Relaxed structures from a DFT study of the Ga vacancy at the threading mixed (a+c) dislocation in GaN (P63mc)

They can include metastable forms and reference structures, such as a clean host or a free molecule. Learned potentials proposed many of the starting structures, and made any amorphous part.

The defect in the dipole's cell (Ga335N336, charge -3), relaxed in r2SCAN:
671
Lattice="19.2073 -19.3712 2.4399 18.9034 19.3712 -3.2153 0 0 10.3674" pbc="T T T"
N 16.953 11.986 -1.885
N 24.879 9.229 -1.842
N 20.173 11.975 -1.753
N 23.347 11.991 -1.774
N 15.468 14.847 -1.838
N 21.735 9.214 -1.735
N 18.719 14.76 -1.678
Ga 13.673 10.158 -1.613
N 21.916 14.754 -1.645
N 20.612 17.528 -1.463
N 17.44 17.568 -1.479
Ga 28.15 7.387 -1.437
Ga 30.23 4.575 -1.269
Ga 16.887 10.097 -1.292
Ga 26.487 10.145 -1.328
Ga 15.332 12.945 -1.35
Ga 24.949 12.909 -1.171
Ga 18.562 7.332 -1.103
Ga 24.974 7.425 -1.123
Ga 20.121 10.12 -1.13
Ga 23.321 10.156 -1.143
Ga 18.566 12.886 -1.141
Ga 21.774 12.898 -1.086
Ga 26.766 4.73 -1.016
Ga 21.801 7.389 -1.024
Ga 17.139 15.694 -1.031
Ga 20.347 15.663 -0.959
Ga 23.639 4.647 -0.851
Ga 17.319 4.497 -0.845
Ga 20.491 4.611 -0.817
Ga 19.062 18.447 -0.753
Ga 35.297 0.994 -0.689
Ga 28.654 2.093 -0.692
Ga 32.164 1.297 -0.626
Ga 25.532 1.913 -0.601
N 32.379 4.856 -0.616
Ga 30.331 -0.544 -0.483
Ga 19.226 1.8 -0.515
Ga 22.381 1.86 -0.541
Ga 16.16 1.592 -0.436
N 6.991 4.65 -0.353
Ga 24.258 -0.889 -0.263
Ga 27.398 -0.804 -0.296
Ga 17.952 -1.056 -0.156
Ga 21.102 -0.939 -0.224
Ga 33.945 3.833 -0.244
N 10.211 4.602 -0.238
Ga 12.899 0.6 -0.133
N 13.431 4.558 -0.08
N 8.802 7.42 -0.146
Ga 26.229 -3.624 0.043
Ga 3.536 0.916 0.004
Ga 6.708 0.916 -0.015
Ga 9.876 0.864 -0.032
N 10.487 10.237 0.042
N 31.311 -4.378 0.097
N 12.048 7.394 0.099
Ga 5.381 3.697 0.203
Ga 8.578 3.678 0.243
Ga 29.507 -3.528 0.254
Ga 11.856 3.638 0.343
Ga 16.8 -3.807 0.356
Ga 7.17 6.477 0.383
N 13.72 10.182 0.362
Ga 10.392 6.434 0.52
N 15.349 7.262 0.523
N 28.043 7.413 0.507
N 26.436 10.167 0.617
N 15.374 12.964 0.619
Ga 31.273 -6.282 0.691
N 12.208 -4.759 0.744
N 16.922 10.109 0.676
Ga 15.396 -6.588 0.848
Ga 13.624 6.263 0.787
N 24.941 7.417 0.826
Ga 12.055 9.228 0.786
N 20.131 10.126 0.829
N 23.301 10.163 0.808
N 18.573 12.905 0.82
N 24.905 12.937 0.778
N 10.647 -7.435 0.904
N 29.869 4.592 0.88
N 26.651 4.701 0.919
N 18.601 7.323 0.866
N 21.805 7.374 0.931
N 21.755 12.919 0.869
N 17.124 15.718 0.931
N 33.473 -1.632 0.979
Ga 29.664 6.533 0.993
Ga 13.687 12.049 1.028
N 20.316 15.693 0.998
N 17.351 4.515 1.125
N 20.493 4.584 1.148
N 23.614 4.623 1.104
Ga 15.265 9.137 1.137
Ga 28.048 9.24 1.102
Ga 13.853 -4.047 1.211
Ga 33.112 -3.514 1.214
N 28.667 1.985 1.237
N 19.026 18.485 1.201
N 7.565 -7.4 1.263
N 9.23 -4.659 1.274
N 35.336 1.032 1.268
N 32.209 1.359 1.321
Ga 16.924 11.963 1.329
Ga 12.278 -6.571 1.351
N 30.315 -0.682 1.391
N 22.404 1.827 1.419
N 25.562 1.872 1.36
Ga 26.548 6.533 1.421
Ga 18.515 9.188 1.418
Ga 24.901 9.25 1.395
Ga 15.431 14.792 1.367
Ga 10.708 -9.238 1.531
N 6.16 -4.614 1.494
N 16.138 1.51 1.516
N 19.248 1.762 1.46
Ga 28.187 3.793 1.539
Ga 16.977 6.393 1.459
Ga 21.733 9.223 1.495
Ga 20.155 11.968 1.472
Ga 23.346 11.99 1.459
Ga 18.689 14.733 1.542
N 11.2 -1.966 1.56
Ga 20.227 6.45 1.617
Ga 23.413 6.479 1.595
Ga 21.895 14.74 1.583
N 4.878 -1.84 1.731
N 8.045 -1.846 1.66
N 21.12 -0.979 1.735
N 24.275 -0.931 1.692
N 27.398 -0.875 1.655
Ga 35.121 -0.853 1.699
N 34.019 3.896 1.688
Ga 17.408 17.526 1.744
Ga 9.172 -6.496 1.797
N 14.772 -1.374 1.756
N 17.955 -1.108 1.808
N 12.876 0.603 1.804
Ga 25.208 3.731 1.791
Ga 20.582 17.504 1.764
Ga 10.837 -3.804 1.856
Ga 32.068 -0.534 1.874
N 6.725 0.937 1.94
N 9.883 0.894 1.921
Ga 16.043 3.357 1.851
Ga 18.979 3.646 1.897
Ga 22.094 3.695 1.866
N 23.043 -3.717 1.979
N 26.249 -3.68 2.006
N 3.561 0.936 1.959
Ga 30.458 1.913 2.034
Ga 33.84 2.029 2.042
N 19.831 -14.725 2.135
N 23.002 -14.725 2.068
N 19.89 -3.771 2.062
Ga 7.766 -3.702 2.127
Ga 24.031 0.945 2.124
Ga 27.227 1 2.072
N 30.693 4.024 2.062
N 21.585 -11.981 2.226
N 24.777 -11.962 2.199
N 23.24 -9.224 2.236
N 21.614 -6.494 2.196
N 24.802 -6.458 2.169
Ga 4.624 -3.698 2.239
N 29.527 -3.609 2.218
Ga 20.874 0.899 2.172
N 5.407 3.717 2.159
N 8.613 3.702 2.203
N 16.678 -14.665 2.3
N 20.067 -9.249 2.339
N 26.452 -9.188 2.281
N 28.036 -6.398 2.308
N 16.775 -3.892 2.294
Ga 14.688 0.576 2.345
Ga 17.776 0.762 2.255
N 11.899 3.629 2.331
N 7.189 6.496 2.343
N 18.429 -11.971 2.378
N 18.464 -6.543 2.383
Ga 22.748 -1.845 2.44
Ga 25.907 -1.8 2.42
Ga 29.084 -1.691 2.369
Ga 12.873 -1.352 2.41
Ga 9.696 -0.982 2.355
Ga 6.504 -0.928 2.415
Ga 19.572 -18.451 2.474
Ga 19.597 -1.91 2.511
Ga 3.326 -0.929 2.452
Ga 32.442 4.696 2.527
N 10.422 6.458 2.489
N 16.913 -9.256 2.598
Ga 16.405 -2.044 2.589
Ga 11.562 1.741 2.632
Ga 21.411 -15.686 2.669
N 15.279 -11.924 2.678
N 31.335 -6.293 2.668
Ga 21.504 -4.633 2.719
Ga 24.676 -4.586 2.686
Ga 2.012 1.843 2.681
Ga 5.181 1.849 2.657
Ga 8.361 1.827 2.655
Ga 18.241 -15.671 2.767
Ga 23.181 -12.909 2.801
Ga 23.228 -7.375 2.838
N 15.334 -6.56 2.785
Ga 27.926 -4.507 2.806
N 13.716 6.358 2.775
N 12.095 9.238 2.755
Ga 20.014 -12.925 2.888
Ga 21.671 -10.158 2.908
Ga 24.85 -10.125 2.873
Ga 26.429 -7.327 2.883
Ga 18.393 -4.691 2.89
Ga 7.042 4.621 2.868
N 29.524 6.603 2.918
Ga 28.061 -10.101 2.976
N 13.767 -9.225 3.004
Ga 20.078 -7.416 2.951
N 13.732 -3.789 3.03
Ga 10.293 4.56 2.973
N 27.971 9.254 3.05
N 13.712 12.071 3.004
Ga 16.872 -12.892 3.09
Ga 18.523 -10.171 3.086
Ga 29.665 -7.262 3.103
Ga 8.821 7.393 3.075
N 15.304 9.166 3.114
N 12.15 -11.865 3.197
Ga 16.958 -7.447 3.238
N 33.099 -3.532 3.169
N 12.207 -6.515 3.291
Ga 31.319 -4.415 3.309
Ga 12.065 7.319 3.303
N 24.864 9.234 3.343
Ga 10.473 10.211 3.253
N 16.953 11.981 3.298
N 15.475 14.832 3.34
Ga 15.385 -10.153 3.414
Ga 15.32 -4.724 3.359
Ga 13.564 4.491 3.402
N 16.991 6.362 3.426
N 26.475 6.489 3.371
N 18.533 9.181 3.382
N 21.723 9.21 3.449
N 20.171 11.974 3.431
N 23.341 11.992 3.41
Ga 13.751 -12.846 3.481
N 10.63 -9.191 3.469
N 28.084 3.74 3.464
N 23.365 6.445 3.547
N 18.719 14.757 3.505
N 21.915 14.754 3.538
Ga 29.622 4.83 3.593
N 20.203 6.419 3.576
Ga 13.671 10.159 3.575
Ga 13.832 -7.438 3.678
N 9.105 -6.451 3.74
N 35.092 -0.819 3.653
N 15.581 3.509 3.668
N 25.118 3.684 3.74
Ga 15.281 7.264 3.74
N 20.611 17.525 3.721
N 17.439 17.56 3.703
N 10.738 -3.724 3.792
N 32.07 -0.543 3.807
N 18.828 3.608 3.842
N 22.004 3.648 3.819
Ga 28.051 7.483 3.787
Ga 15.334 12.936 3.835
Ga 12.257 -10.103 3.877
Ga 16.884 10.096 3.892
Ga 26.461 10.173 3.857
Ga 12.352 -4.713 3.992
N 27.146 0.977 4.029
N 30.366 1.544 3.973
N 33.855 2.088 3.984
Ga 23.307 10.157 4.043
Ga 18.565 12.884 4.043
Ga 24.94 12.917 4.013
Ga 10.707 -7.406 4.149
N 7.696 -3.657 4.073
N 20.801 0.851 4.126
N 23.958 0.892 4.078
Ga 18.547 7.331 4.092
Ga 24.934 7.427 4.061
Ga 20.114 10.12 4.056
Ga 21.77 12.899 4.099
N 4.574 -3.663 4.192
Ga 33.439 -1.733 4.179
N 17.655 0.784 4.192
Ga 26.652 4.721 4.216
Ga 21.775 7.382 4.161
Ga 17.14 15.688 4.154
Ga 20.346 15.662 4.225
N 29.002 -1.733 4.32
N 12.823 -1.284 4.346
N 9.629 -0.944 4.314
N 14.646 0.581 4.271
Ga 17.099 4.537 4.323
Ga 23.555 4.647 4.344
N 19.6 -18.424 4.43
N 22.694 -1.894 4.394
N 25.857 -1.847 4.374
N 3.277 -0.893 4.407
N 6.441 -0.889 4.37
Ga 20.387 4.606 4.382
Ga 19.061 18.444 4.43
Ga 7.59 -7.393 4.499
Ga 9.257 -4.675 4.516
N 16.398 -2.103 4.537
N 19.532 -1.946 4.462
Ga 35.329 0.97 4.501
Ga 28.614 2.14 4.507
N 21.433 -15.663 4.622
N 24.648 -4.615 4.645
Ga 32.252 1.254 4.557
N 11.467 1.793 4.591
N 1.968 1.882 4.634
N 5.128 1.886 4.611
N 8.297 1.865 4.611
Ga 22.349 1.857 4.643
Ga 25.509 1.908 4.574
N 32.445 4.72 4.555
N 18.267 -15.637 4.717
N 21.453 -4.666 4.67
Ga 6.152 -4.625 4.728
Ga 30.323 -0.449 4.68
Ga 19.182 1.813 4.691
N 20.015 -12.903 4.837
N 23.191 -12.891 4.755
N 24.855 -10.116 4.83
N 23.21 -7.385 4.792
N 26.435 -7.33 4.846
N 18.318 -4.739 4.834
N 27.921 -4.53 4.775
Ga 11.151 -2.038 4.789
Ga 15.997 1.766 4.756
N 6.974 4.655 4.824
N 21.659 -10.151 4.859
N 28.081 -10.093 4.942
N 20.036 -7.43 4.897
Ga 8.014 -1.873 4.885
Ga 24.248 -0.892 4.922
Ga 27.387 -0.807 4.888
Ga 34.1 3.806 4.884
N 10.159 4.611 4.923
N 16.865 -12.852 5.033
N 18.496 -10.162 5.03
Ga 4.85 -1.859 4.958
Ga 14.74 -1.252 4.992
Ga 17.901 -0.995 5.029
Ga 21.085 -0.932 4.964
N 8.797 7.427 5.038
N 29.7 -7.267 5.076
Ga 12.855 0.603 5.063
Ga 18.063 -17.504 5.181
N 16.893 -7.468 5.181
Ga 23.019 -3.679 5.206
Ga 26.222 -3.627 5.23
Ga 3.537 0.913 5.188
Ga 6.699 0.914 5.17
Ga 9.855 0.862 5.151
N 13.249 4.65 5.199
N 10.483 10.25 5.222
Ga 23.049 -14.753 5.295
N 15.207 -4.799 5.296
N 31.309 -4.389 5.269
Ga 19.87 -3.715 5.294
N 12.036 7.42 5.267
Ga 19.887 -14.759 5.363
N 13.7 -12.807 5.44
Ga 24.804 -11.975 5.425
N 15.337 -10.154 5.357
Ga 21.617 -6.465 5.428
Ga 24.794 -6.428 5.396
Ga 29.507 -3.539 5.423
Ga 5.375 3.697 5.385
Ga 8.548 3.682 5.424
Ga 16.759 -14.699 5.517
Ga 21.622 -11.994 5.457
Ga 23.255 -9.216 5.466
Ga 26.455 -9.184 5.504
Ga 28.017 -6.365 5.529
Ga 16.797 -3.787 5.537
N 29.576 4.821 5.517
N 13.72 10.188 5.549
Ga 18.481 -11.994 5.613
Ga 20.097 -9.243 5.575
N 13.763 -7.46 5.617
Ga 18.488 -6.51 5.624
Ga 11.747 3.631 5.569
Ga 7.168 6.48 5.566
Ga 10.389 6.438 5.698
N 15.331 7.262 5.713
N 28.029 7.468 5.727
N 12.193 -10.101 5.816
Ga 16.963 -9.271 5.838
Ga 31.193 3.991 5.797
N 26.427 10.182 5.804
N 15.378 12.964 5.804
Ga 15.35 -11.984 5.911
Ga 31.272 -6.285 5.873
N 12.217 -4.744 5.93
N 16.921 10.106 5.859
Ga 15.395 -6.573 6.029
Ga 13.591 6.326 6.029
N 24.931 7.415 6.006
Ga 12.047 9.244 5.969
N 20.124 10.119 6.014
N 23.296 10.161 5.993
N 18.573 12.905 6.005
N 24.901 12.943 5.963
N 10.644 -7.414 6.089
N 33.474 -1.675 6.141
N 18.581 7.302 6.057
N 21.794 7.365 6.117
N 21.752 12.918 6.053
N 17.127 15.721 6.116
Ga 13.839 -9.251 6.247
N 26.7 4.687 6.161
Ga 29.658 6.586 6.179
Ga 13.69 12.052 6.214
N 20.317 15.694 6.182
N 17.167 4.425 6.286
N 20.434 4.567 6.333
N 23.598 4.62 6.293
Ga 15.266 9.136 6.329
Ga 28.042 9.278 6.308
Ga 12.26 -11.889 6.448
N 7.555 -7.381 6.444
Ga 13.858 -4.014 6.401
Ga 33.119 -3.548 6.395
N 19.028 18.489 6.385
Ga 12.28 -6.557 6.534
N 9.227 -4.652 6.457
N 35.349 1.019 6.456
N 32.279 1.283 6.472
N 25.539 1.874 6.527
N 28.671 2.075 6.453
Ga 16.925 11.961 6.514
N 30.292 -0.502 6.602
N 19.22 1.756 6.643
N 22.383 1.824 6.598
Ga 16.959 6.324 6.643
Ga 26.543 6.539 6.603
Ga 18.507 9.173 6.602
Ga 24.898 9.25 6.579
Ga 23.344 11.989 6.643
Ga 15.437 14.793 6.556
Ga 10.691 -9.215 6.711
N 6.155 -4.609 6.677
N 11.194 -1.964 6.742
N 16.064 1.62 6.698
Ga 21.728 9.218 6.678
Ga 20.153 11.963 6.656
Ga 18.69 14.734 6.726
N 8.039 -1.847 6.843
N 27.392 -0.839 6.832
Ga 28.361 3.922 6.839
N 34.138 3.868 6.82
Ga 20.215 6.436 6.805
Ga 23.409 6.477 6.785
Ga 21.895 14.74 6.767
N 4.875 -1.839 6.915
N 14.753 -1.388 6.93
N 21.109 -0.976 6.919
N 24.269 -0.925 6.875
Ga 35.122 -0.861 6.882
Ga 17.411 17.534 6.929
Ga 20.583 17.507 6.948
Ga 9.166 -6.487 6.982
Ga 10.835 -3.801 7.04
N 17.927 -1.089 6.98
Ga 32.111 -0.596 7.047
N 12.85 0.598 6.998
Ga 22.067 3.692 7.046
Ga 25.22 3.734 6.964
N 18.031 -17.46 7.134
N 3.559 0.934 7.143
N 6.717 0.936 7.124
N 9.863 0.885 7.103
Ga 18.858 3.638 7.053
N 23.004 -14.722 7.248
N 19.884 -3.764 7.242
N 23.041 -3.713 7.162
N 26.25 -3.662 7.191
Ga 27.206 1.047 7.236
Ga 30.422 1.533 7.244
Ga 33.84 2.028 7.242
N 19.852 -14.722 7.312
Ga 7.762 -3.7 7.311
Ga 24.018 0.951 7.307
Ga 15.603 3.463 7.34
N 5.397 3.716 7.342
N 21.59 -11.977 7.408
N 24.778 -11.956 7.382
N 23.242 -9.219 7.419
N 21.614 -6.49 7.379
N 24.804 -6.449 7.353
Ga 4.62 -3.695 7.424
N 29.533 -3.555 7.37
Ga 17.706 0.808 7.414
Ga 20.851 0.903 7.359
N 8.572 3.704 7.385
N 16.744 -14.648 7.456
N 20.07 -9.246 7.521
N 26.454 -9.178 7.464
N 28.042 -6.374 7.492
N 16.774 -3.888 7.475
Ga 29.07 -1.649 7.538
Ga 9.689 -0.984 7.54
Ga 14.674 0.599 7.515
N 11.755 3.614 7.508
N 7.181 6.498 7.527
N 18.442 -11.968 7.558
N 18.465 -6.543 7.567
Ga 22.742 -1.842 7.623
Ga 25.908 -1.781 7.605
Ga 12.865 -1.345 7.598
Ga 3.324 -0.93 7.636
Ga 6.5 -0.928 7.599
N 31.165 3.614 7.606
Ga 19.583 -18.457 7.658
Ga 19.577 -1.897 7.686
N 10.404 6.467 7.67
N 16.915 -9.263 7.781
Ga 16.398 -2.037 7.775
Ga 11.532 1.738 7.825
Ga 5.176 1.85 7.841
Ga 8.351 1.829 7.839
Ga 18.282 -15.674 7.945
Ga 21.422 -15.687 7.851
N 15.298 -11.946 7.854
N 31.336 -6.282 7.853
Ga 21.501 -4.627 7.9
Ga 24.679 -4.577 7.869
Ga 2.012 1.842 7.865
Ga 32.719 4.703 7.88
N 12.079 9.265 7.94
Ga 23.184 -12.907 7.984
Ga 23.23 -7.369 8.021
N 15.338 -6.563 7.967
Ga 27.94 -4.476 7.986
N 13.658 6.445 7.987
Ga 20.025 -12.923 8.069
Ga 21.674 -10.155 8.091
Ga 24.851 -10.119 8.055
Ga 20.08 -7.414 8.133
Ga 26.434 -7.314 8.065
Ga 18.391 -4.688 8.072
Ga 7.022 4.624 8.054
N 29.641 6.393 8.133
Ga 28.06 -10.094 8.159
N 13.778 -9.228 8.187
N 13.737 -3.795 8.226
Ga 10.24 4.569 8.165
N 28.005 9.204 8.247
N 13.715 12.076 8.188
Ga 16.903 -12.891 8.281
Ga 18.53 -10.169 8.268
Ga 29.665 -7.25 8.286
Ga 13.575 4.448 8.34
Ga 8.811 7.401 8.254
N 15.312 9.164 8.303
N 12.184 -11.874 8.382
Ga 16.96 -7.45 8.42
N 33.113 -3.537 8.352
Ga 10.466 10.226 8.438
N 12.212 -6.518 8.473
Ga 15.324 -4.728 8.542
Ga 31.347 -4.411 8.511
N 26.509 6.49 8.538
Ga 12.039 7.353 8.498
Ga 13.789 -12.847 8.643
Ga 15.39 -10.161 8.596
N 17.02 6.328 8.614
N 18.538 9.183 8.565
N 10.638 -9.194 8.651
N 23.398 6.449 8.736
N 35.099 -0.81 8.835
N 28.398 3.865 8.816
N 20.233 6.425 8.763
Ga 13.837 -7.439 8.861
N 9.107 -6.452 8.926
N 25.217 3.687 8.908
Ga 15.285 7.24 8.913
N 10.739 -3.725 8.976
N 32.084 -0.567 8.977
N 18.998 3.596 9.007
N 22.095 3.649 8.998
Ga 12.27 -10.103 9.059
Ga 12.352 -4.717 9.174
N 27.145 0.993 9.192
N 30.298 1.327 9.164
N 33.801 2.101 9.189
N 16.062 3.251 9.17
Ga 10.713 -7.406 9.331
N 7.697 -3.656 9.258
N 20.846 0.844 9.312
N 23.982 0.899 9.264
N 4.574 -3.66 9.376
Ga 33.458 -1.719 9.385
N 14.695 0.529 9.446
N 17.777 0.666 9.359
N 28.968 -1.771 9.478
N 12.827 -1.294 9.534
N 9.633 -0.944 9.5
N 19.607 -18.43 9.613
N 19.569 -1.982 9.642
N 22.709 -1.896 9.577
N 25.862 -1.84 9.558
N 3.278 -0.89 9.591
N 6.444 -0.887 9.555
Ga 7.586 -7.383 9.687
Ga 9.259 -4.675 9.7
N 16.414 -2.129 9.729
N 21.443 -15.666 9.805
N 24.655 -4.613 9.828
N 11.498 1.783 9.784
N 1.964 1.883 9.819
N 5.132 1.886 9.796
N 8.313 1.865 9.798
N 18.308 -15.645 9.896
N 23.192 -12.891 9.939
N 21.465 -4.674 9.852
Ga 6.151 -4.621 9.913
N 20.025 -12.904 10.02
N 21.662 -10.15 10.042
N 24.854 -10.114 10.013
N 23.214 -7.386 9.975
N 26.436 -7.328 10.028
N 18.325 -4.747 10.018
N 27.928 -4.53 9.957
Ga 11.153 -2.039 9.973
N 28.078 -10.085 10.125
N 20.041 -7.431 10.081
Ga 4.852 -1.856 10.143
Ga 8.018 -1.871 10.07
N 16.891 -12.859 10.223
N 18.503 -10.161 10.213
Ga 14.749 -1.284 10.174
N 29.698 -7.256 10.259
Ga 18.069 -17.509 10.364
N 16.897 -7.471 10.362
Ga 23.027 -3.68 10.389
Ga 23.048 -14.752 10.481
N 15.348 -10.153 10.535
N 15.209 -4.816 10.48
Ga 19.885 -3.733 10.478
Ga 19.905 -14.759 10.552
N 13.759 -12.829 10.571
Ga 21.626 -11.993 10.642
Ga 24.801 -11.972 10.608
Ga 23.256 -9.215 10.649
Ga 21.623 -6.469 10.612
Ga 24.796 -6.427 10.579
Ga 16.818 -14.709 10.719
Ga 26.452 -9.18 10.687
Ga 28.015 -6.361 10.711
Ga 18.496 -11.991 10.801
Ga 20.102 -9.242 10.759
N 13.762 -7.474 10.801
Ga 18.491 -6.516 10.808
N 12.205 -10.138 10.997
Ga 16.97 -9.271 11.023
Ga 15.374 -11.977 11.1
Ga 13.842 -9.266 11.432
Ga 12.294 -11.941 11.616
N 18.015 -17.457 12.317
